Relaxed structures: P-43m Cu3TaTe4(110) on I-42d CuGaS2(101)

2 cells of Cu3TaTe4(110) on 3 of CuGaS2(101), with [1-1-1] along [1-3-1]; the film is strained by −0.7% and −4.7% in the plane and +2.2% along its normal. The learned potential PET-MAD placed the film on the substrate, for up to three pairs of terminations. DFT then relaxed up to 6 Å on each side of the interface, with the rest of the substrate held and the rest of the film rigid, and the same atoms of each slab alone.

The interface (66 Cu, 30 Ga, 60 S, 12 Ta and 48 Te atoms), relaxed in r2SCAN+rVV10:
216
Lattice="7.9583 5.8653 0 -7.9583 5.8653 0 0 0 64" pbc="T T F"
S -1.647 1.563 7.021
S -4.299 7.428 7.021
S 1.006 7.428 7.021
Cu -0.073 0.267 7.576
Cu -2.726 6.132 7.576
Cu 2.58 6.132 7.576
Cu -0.305 2.854 8.228
Cu -2.958 8.719 8.228
Cu 2.348 8.719 8.228
S -6.537 4.95 8.528
S -1.231 4.95 8.528
S 4.074 4.95 8.528
Ga -5.22 6.821 8.979
Ga 0.085 6.821 8.979
Ga 5.391 6.821 8.979
S 1.361 2.685 9.684
S -1.292 8.55 9.684
S 4.013 8.55 9.684
Ga -2.66 4.486 10.274
Ga 2.645 4.486 10.274
Ga -0.008 10.351 10.274
S -3.987 6.245 10.858
S 1.318 6.245 10.858
S 6.624 6.245 10.858
Cu 0.001 2.138 11.435
Cu -2.652 8.004 11.435
Cu 2.654 8.004 11.435
S -1.324 3.899 12.035
S 3.982 3.899 12.035
S 1.329 9.764 12.035
Cu -5.306 5.665 12.626
Cu 0 5.665 12.626
Cu 5.306 5.665 12.626
S 1.326 1.565 13.216
S -1.326 7.43 13.216
S 3.979 7.43 13.216
Ga -2.653 3.332 13.809
Ga 2.653 3.332 13.809
Ga 0 9.197 13.809
S -3.982 5.098 14.401
S 1.324 5.098 14.401
S 6.629 5.098 14.401
Ga 0 0.999 14.992
Ga -2.653 6.865 14.992
Ga 2.653 6.865 14.992
S -1.326 2.767 15.586
S -3.979 8.632 15.586
S 1.326 8.632 15.586
Cu -5.306 4.532 16.175
Cu 0 4.532 16.175
Cu 5.306 4.532 16.175
S -6.629 6.298 16.767
S -1.324 6.298 16.767
S 3.982 6.298 16.767
Cu -2.653 2.199 17.358
Cu 2.653 2.199 17.358
Cu 0 8.065 17.358
S -3.979 3.964 17.947
S 1.326 3.964 17.947
S -1.326 9.83 17.947
Ga -2.653 5.732 18.541
Ga 2.653 5.732 18.541
Ga 0 11.597 18.541
S -1.329 1.633 19.133
S -3.982 7.498 19.133
S 1.324 7.498 19.133
Ga 0 3.399 19.724
Ga -2.653 9.264 19.724
Ga 2.653 9.264 19.724
S -6.632 5.166 20.318
S -1.326 5.166 20.318
S 3.979 5.166 20.318
Cu -5.306 6.931 20.907
Cu 0 6.932 20.907
Cu 5.306 6.931 20.907
S 1.329 2.832 21.498
S -1.324 8.698 21.498
S 3.982 8.698 21.498
Cu -2.653 4.599 22.09
Cu 2.653 4.599 22.09
Cu 0 10.464 22.09
S -3.979 6.364 22.679
S 1.326 6.364 22.679
S 6.632 6.364 22.679
Ga 0 2.266 23.273
Ga -2.653 8.131 23.273
Ga 2.653 8.131 23.273
S -1.329 4.032 23.864
S 3.977 4.032 23.864
S 1.324 9.898 23.864
Ga -5.299 5.8 24.434
Ga 0.007 5.804 24.461
Ga 5.318 5.777 24.468
S 1.356 1.703 25.027
S -1.331 7.557 25.061
S 3.977 7.551 25.06
Cu -2.659 3.458 25.664
Cu 2.663 3.486 25.663
Cu 0.03 9.301 25.658
S -3.98 5.253 26.202
S 1.355 5.279 26.22
S 6.615 5.174 26.259
Cu 0.084 0.998 26.77
Cu -2.607 6.983 26.884
Cu 2.71 7.026 26.925
S -1.118 2.891 27.239
S -3.993 8.72 27.429
S 1.324 8.776 27.479
Ga -5.366 4.763 27.969
Ga 0.035 4.78 28.037
Ga 5.296 4.611 28.062
Ga -2.943 2.423 28.366
S -6.754 6.373 28.666
S 3.994 6.374 28.723
S -1.334 6.461 28.707
Ga 2.416 2.383 29.065
Ga -0.082 8.25 29.237
S -3.64 4.255 29.409
S 1.3 4.165 29.74
S -1.395 9.991 29.933
Cu -4.4 3.38 31.234
Te -4.366 7.381 31.33
Te 1.719 7.546 31.263
Cu -2.937 9.434 31.468
Te 0.324 4.314 33.188
Ta 2.665 3.148 33.299
Te -3.416 4.404 33.354
Te 4.522 5.048 33.448
Cu -5.383 6.063 33.404
Cu 2.141 6.077 33.415
Ta 2.201 8.999 33.469
Te 0.287 10.748 33.45
Te -1.54 1.655 35.496
Cu 0.49 3.229 35.5
Cu 4.445 3.392 35.473
Te -5.428 7.552 35.51
Te -1.589 7.552 35.455
Cu 0.368 9.191 35.542
Cu -3.639 3.123 35.583
Te 2.277 7.449 35.618
Ta -1.576 3.188 37.646
Te -3.715 4.745 37.646
Te 0.569 4.733 37.646
Te 4.243 4.745 37.646
Cu -1.574 6.144 37.647
Cu 6.384 6.144 37.647
Ta -1.576 9.053 37.646
Te 0.569 10.599 37.646
Te -5.56 7.529 39.744
Te 2.398 7.529 39.744
Te -1.581 1.665 39.817
Cu -3.569 3.281 39.775
Cu 0.412 3.282 39.783
Cu 4.389 3.281 39.775
Te -1.581 7.531 39.817
Cu 0.412 9.147 39.783
Ta 2.403 3.188 41.915
Te -3.41 4.733 41.915
Te 0.264 4.745 41.916
Te 4.548 4.733 41.915
Cu -5.553 6.144 41.916
Cu 2.405 6.144 41.916
Ta 2.403 9.053 41.915
Te 0.264 10.61 41.916
Te -1.581 1.664 44.013
Cu 0.41 3.281 44.044
Te -1.581 7.529 44.013
Cu 0.41 9.146 44.044
Cu -3.567 3.282 44.053
Cu 4.391 3.282 44.053
Te -5.56 7.531 44.086
Te 2.398 7.531 44.086
Ta -1.576 3.188 46.184
Te -3.715 4.745 46.185
Te 0.569 4.733 46.184
Te 4.243 4.745 46.185
Cu -1.574 6.144 46.185
Cu 6.384 6.144 46.185
Ta -1.576 9.053 46.184
Te 0.569 10.599 46.184
Cu -3.569 3.281 48.314
Cu 0.412 3.282 48.322
Cu 4.389 3.281 48.314
Te -5.56 7.529 48.282
Te 2.398 7.529 48.282
Cu 0.412 9.147 48.322
Te -1.581 1.665 48.355
Te -1.581 7.531 48.355
Ta 2.403 3.188 50.454
Te -3.41 4.733 50.454
Te 0.264 4.745 50.454
Te 4.548 4.733 50.454
Cu -5.553 6.144 50.455
Cu 2.405 6.144 50.455
Ta 2.403 9.053 50.454
Te 0.264 10.61 50.454
Te -1.612 1.655 52.582
Cu -3.581 3.324 52.616
Cu 0.389 3.257 52.559
Cu 4.377 3.324 52.616
Te -5.555 7.536 52.62
Te -1.612 7.52 52.582
Te 2.404 7.536 52.62
Cu 0.389 9.123 52.559
Te 0.607 4.78 54.631
Te 0.607 10.646 54.631
Ta -1.59 3.193 54.752
Te -3.719 4.7 54.802
Te 4.239 4.7 54.802
Cu -1.586 6.142 54.782
Cu 6.372 6.141 54.782
Ta -1.59 9.059 54.752
Cu 0.477 3.036 56.391
Cu 0.477 8.901 56.391
Te -1.5 1.678 56.967
Te -1.5 7.543 56.967

The strained slab of P-43m Cu3TaTe4(110) alone (36 Cu, 12 Ta and 48 Te atoms), relaxed in r2SCAN+rVV10:
96
Lattice="7.9583 5.8653 0 -7.9583 5.8653 0 0 0 40.32" pbc="T T F"
Te -5.476 7.549 7.264
Te 2.486 7.548 7.264
Cu -3.501 3.05 7.83
Cu -3.505 8.918 7.827
Te 0.301 4.701 9.422
Cu -5.531 6.15 9.446
Cu 2.428 6.15 9.446
Te 0.301 10.566 9.421
Ta 2.422 3.191 9.481
Ta 2.423 9.056 9.48
Te -3.35 4.782 9.597
Te 4.608 4.781 9.597
Te -1.544 1.671 11.587
Cu 0.437 3.308 11.596
Te -5.561 7.514 11.643
Te -1.544 7.536 11.587
Te 2.398 7.515 11.643
Cu 0.437 9.173 11.596
Cu -3.566 3.24 11.652
Cu 4.392 3.24 11.652
Ta -1.551 3.189 13.756
Te -3.689 4.746 13.757
Te 0.595 4.734 13.756
Te 4.269 4.746 13.757
Cu -1.548 6.146 13.757
Cu 6.41 6.146 13.757
Ta -1.551 9.055 13.756
Te 0.595 10.6 13.756
Te -1.556 1.667 15.927
Cu -3.543 3.282 15.886
Cu 0.438 3.283 15.893
Cu 4.415 3.282 15.886
Te -5.534 7.53 15.854
Te -1.555 7.532 15.927
Te 2.424 7.53 15.854
Cu 0.438 9.149 15.893
Ta 2.429 3.189 18.025
Te -3.385 4.734 18.025
Te 0.29 4.746 18.026
Te 4.574 4.734 18.025
Cu -5.527 6.146 18.026
Cu 2.431 6.146 18.026
Ta 2.429 9.055 18.025
Te 0.29 10.611 18.026
Te -1.555 1.665 20.123
Te -1.555 7.53 20.123
Cu -3.542 3.283 20.163
Cu 0.436 3.282 20.155
Cu 4.417 3.283 20.163
Te -5.535 7.532 20.196
Te 2.424 7.532 20.196
Cu 0.436 9.147 20.155
Ta -1.551 3.189 22.295
Te -3.689 4.746 22.295
Te 0.595 4.734 22.295
Te 4.269 4.746 22.295
Cu -1.548 6.146 22.296
Cu 6.41 6.146 22.296
Ta -1.551 9.055 22.295
Te 0.595 10.6 22.295
Cu -3.543 3.282 24.424
Cu 0.438 3.283 24.432
Cu 4.415 3.282 24.424
Te -5.534 7.53 24.393
Te 2.424 7.53 24.393
Cu 0.438 9.149 24.432
Te -1.556 1.667 24.466
Te -1.555 7.532 24.466
Ta 2.429 3.189 26.564
Te -3.385 4.734 26.564
Te 0.29 4.746 26.564
Te 4.574 4.734 26.564
Cu -5.527 6.146 26.565
Cu 2.431 6.146 26.565
Ta 2.429 9.055 26.564
Te 0.29 10.611 26.564
Te -1.586 1.656 28.693
Cu -3.555 3.326 28.727
Cu 0.415 3.258 28.669
Cu 4.403 3.326 28.727
Te -5.529 7.537 28.73
Te -1.586 7.521 28.693
Te 2.43 7.537 28.73
Cu 0.415 9.124 28.669
Te 0.633 4.782 30.741
Te 0.633 10.647 30.741
Ta -1.564 3.195 30.862
Te -3.694 4.702 30.912
Te 4.265 4.702 30.912
Cu -1.561 6.143 30.892
Cu 6.398 6.143 30.892
Ta -1.564 9.06 30.862
Cu 0.503 3.037 32.502
Cu 0.503 8.902 32.502
Te -1.475 1.679 33.077
Te -1.475 7.545 33.077

The interface (66 Cu, 30 Ga, 60 S, 12 Ta and 48 Te atoms), relaxed in r2SCAN+rVV10:
216
Lattice="7.9583 5.8653 0 -7.9583 5.8653 0 0 0 64" pbc="T T F"
S -6.631 5.031 7.099
S -1.326 5.031 7.099
S 3.98 5.031 7.099
S 1.266 2.735 8.086
S -1.387 8.601 8.086
S 3.919 8.601 8.086
Ga -5.686 6.636 8.224
Ga -0.381 6.636 8.224
Ga 4.925 6.636 8.224
Ga -2.661 4.394 8.778
Ga 2.645 4.394 8.778
Ga -0.008 10.259 8.778
S -3.904 6.236 9.507
S 1.401 6.236 9.507
S 6.707 6.236 9.507
Cu 0.099 2.175 9.967
Cu -2.554 8.04 9.967
Cu 2.752 8.04 9.967
S -1.339 3.873 10.608
S 3.967 3.873 10.608
S 1.314 9.738 10.608
Cu -5.339 5.646 11.189
Cu -0.033 5.646 11.189
Cu 5.272 5.646 11.189
S 1.327 1.569 11.801
S -1.326 7.435 11.801
S 3.98 7.435 11.801
Ga -2.653 3.332 12.39
Ga 2.653 3.332 12.39
Ga 0 9.197 12.39
S -3.982 5.098 12.982
S 1.324 5.098 12.982
S 6.629 5.098 12.982
Ga 0 0.999 13.573
Ga -2.653 6.865 13.573
Ga 2.653 6.865 13.573
S -1.326 2.767 14.167
S -3.979 8.632 14.167
S 1.326 8.632 14.167
Cu -5.306 4.532 14.756
Cu 0 4.532 14.756
Cu 5.306 4.532 14.756
S -6.629 6.298 15.348
S -1.324 6.298 15.348
S 3.982 6.298 15.348
Cu -2.653 2.199 15.939
Cu 2.653 2.199 15.939
Cu 0 8.065 15.939
S -3.979 3.964 16.529
S 1.326 3.964 16.529
S -1.326 9.83 16.529
Ga -2.653 5.732 17.122
Ga 2.653 5.732 17.122
Ga 0 11.597 17.122
S -1.329 1.633 17.714
S -3.982 7.498 17.714
S 1.324 7.498 17.714
Ga 0 3.399 18.305
Ga -2.653 9.264 18.305
Ga 2.653 9.264 18.305
S -6.632 5.166 18.899
S -1.326 5.166 18.899
S 3.979 5.166 18.899
Cu -5.306 6.931 19.488
Cu 0 6.932 19.488
Cu 5.306 6.931 19.488
S 1.329 2.832 20.08
S -1.324 8.698 20.08
S 3.982 8.698 20.08
Cu -2.653 4.599 20.671
Cu 2.653 4.599 20.671
Cu 0 10.464 20.671
S -3.979 6.364 21.261
S 1.326 6.364 21.261
S 6.632 6.364 21.261
Ga 0 2.266 21.854
Ga -2.653 8.131 21.854
Ga 2.653 8.131 21.854
S -1.329 4.032 22.446
S 3.977 4.032 22.446
S 1.324 9.898 22.446
Ga -5.306 5.798 23.037
Ga 0 5.798 23.037
Ga 5.306 5.799 23.037
S 1.326 1.701 23.631
S -1.326 7.566 23.631
S 3.979 7.566 23.631
Cu -2.653 3.466 24.22
Cu 2.653 3.466 24.22
Cu 0 9.331 24.22
S -3.989 5.227 24.825
S 1.351 5.225 24.788
S 6.644 5.246 24.806
Cu 0.029 1.127 25.431
Cu -2.658 6.986 25.385
Cu 2.646 7.01 25.408
S -3.939 8.789 25.931
S -1.354 2.86 26.017
S 1.314 8.773 25.985
Ga 0.011 4.619 26.531
Ga -5.324 4.648 26.599
Ga 5.321 4.692 26.587
S -1.224 6.444 27.061
S -6.623 6.439 27.239
S 3.941 6.42 27.197
Ga 2.738 2.315 27.717
Ga -2.638 2.269 27.841
Ga 0.052 8.219 27.83
S 1.374 4.086 28.309
S -3.973 4.064 28.393
Cu -2.847 5.943 28.418
S -1.247 10.098 28.351
Cu 2.497 6.036 28.885
Cu -0.052 0.226 29.023
S -3.756 7.721 29.351
Cu -0.013 2.973 29.494
S 1.031 7.539 29.667
S -1.648 1.662 29.811
Cu 5.055 3.862 29.766
Cu 2.452 9.19 29.801
Te 3.324 5.063 31.212
Te -6.482 5.281 31.19
Cu -4.564 6.894 31.157
Cu 4.75 7.138 31.369
Te 0.271 7.846 33.131
Ta 2.603 6.666 33.266
Te -3.473 7.901 33.255
Cu 2.093 9.623 33.293
Te 0.236 2.558 33.387
Te -3.498 2.701 33.407
Cu 2.544 3.713 33.355
Ta -5.817 6.643 33.408
Te -1.597 5.177 35.43
Te 6.315 5.203 35.388
Cu 0.439 6.745 35.44
Cu 4.384 6.894 35.425
Cu 0.313 0.978 35.474
Te 2.471 5.192 35.473
Cu -3.701 6.643 35.507
Te -5.739 5.094 35.554
Te 0.512 2.388 37.58
Cu -1.63 3.799 37.581
Ta -1.633 6.708 37.58
Ta 6.325 6.708 37.58
Te -3.771 8.265 37.58
Te 0.512 8.253 37.58
Te 4.187 8.265 37.58
Cu -1.63 9.664 37.581
Cu 0.355 0.936 39.717
Te -5.617 5.183 39.678
Te 2.342 5.183 39.678
Cu -3.625 6.801 39.709
Cu 0.355 6.802 39.717
Cu 4.333 6.801 39.709
Te -1.638 5.185 39.751
Te 6.321 5.185 39.751
Te 0.208 2.399 41.849
Cu 2.349 3.799 41.85
Ta -5.612 6.708 41.849
Ta 2.346 6.708 41.849
Te -3.467 8.253 41.849
Te 0.208 8.265 41.849
Te 4.491 8.253 41.849
Cu 2.349 9.664 41.85
Te -1.637 5.183 43.947
Te 6.321 5.183 43.947
Cu 0.354 0.935 43.978
Te -5.617 5.185 44.02
Te 2.341 5.185 44.02
Cu -3.624 6.802 43.986
Cu 0.354 6.801 43.978
Cu 4.334 6.802 43.986
Te 0.512 2.388 46.118
Cu -1.63 3.799 46.119
Ta -1.633 6.708 46.118
Ta 6.325 6.708 46.118
Te -3.771 8.265 46.119
Te 0.512 8.253 46.118
Te 4.187 8.265 46.119
Cu -1.63 9.664 46.119
Te -5.617 5.183 48.216
Te 2.342 5.183 48.216
Cu -3.625 6.801 48.248
Cu 4.333 6.801 48.248
Cu 0.355 0.936 48.256
Te -1.638 5.185 48.289
Te 6.321 5.185 48.289
Cu 0.355 6.802 48.256
Te 0.208 2.399 50.388
Cu 2.349 3.799 50.389
Ta -5.612 6.708 50.388
Ta 2.346 6.708 50.388
Te -3.467 8.253 50.388
Te 0.208 8.265 50.388
Te 4.491 8.253 50.388
Cu 2.349 9.664 50.389
Cu 0.333 0.912 52.493
Te -1.668 5.175 52.516
Te 6.29 5.175 52.516
Cu 0.333 6.777 52.493
Te -5.611 5.19 52.554
Te 2.347 5.19 52.554
Cu -3.637 6.844 52.55
Cu 4.321 6.844 52.55
Te 0.55 2.435 54.565
Te 0.55 8.3 54.565
Cu -1.643 3.796 54.715
Ta -1.646 6.713 54.685
Ta 6.312 6.713 54.685
Te -3.776 8.22 54.736
Te 4.182 8.22 54.736
Cu -1.643 9.661 54.715
Cu 0.421 0.69 56.325
Cu 0.421 6.555 56.325
Te -1.557 5.198 56.901
Te 6.401 5.198 56.901
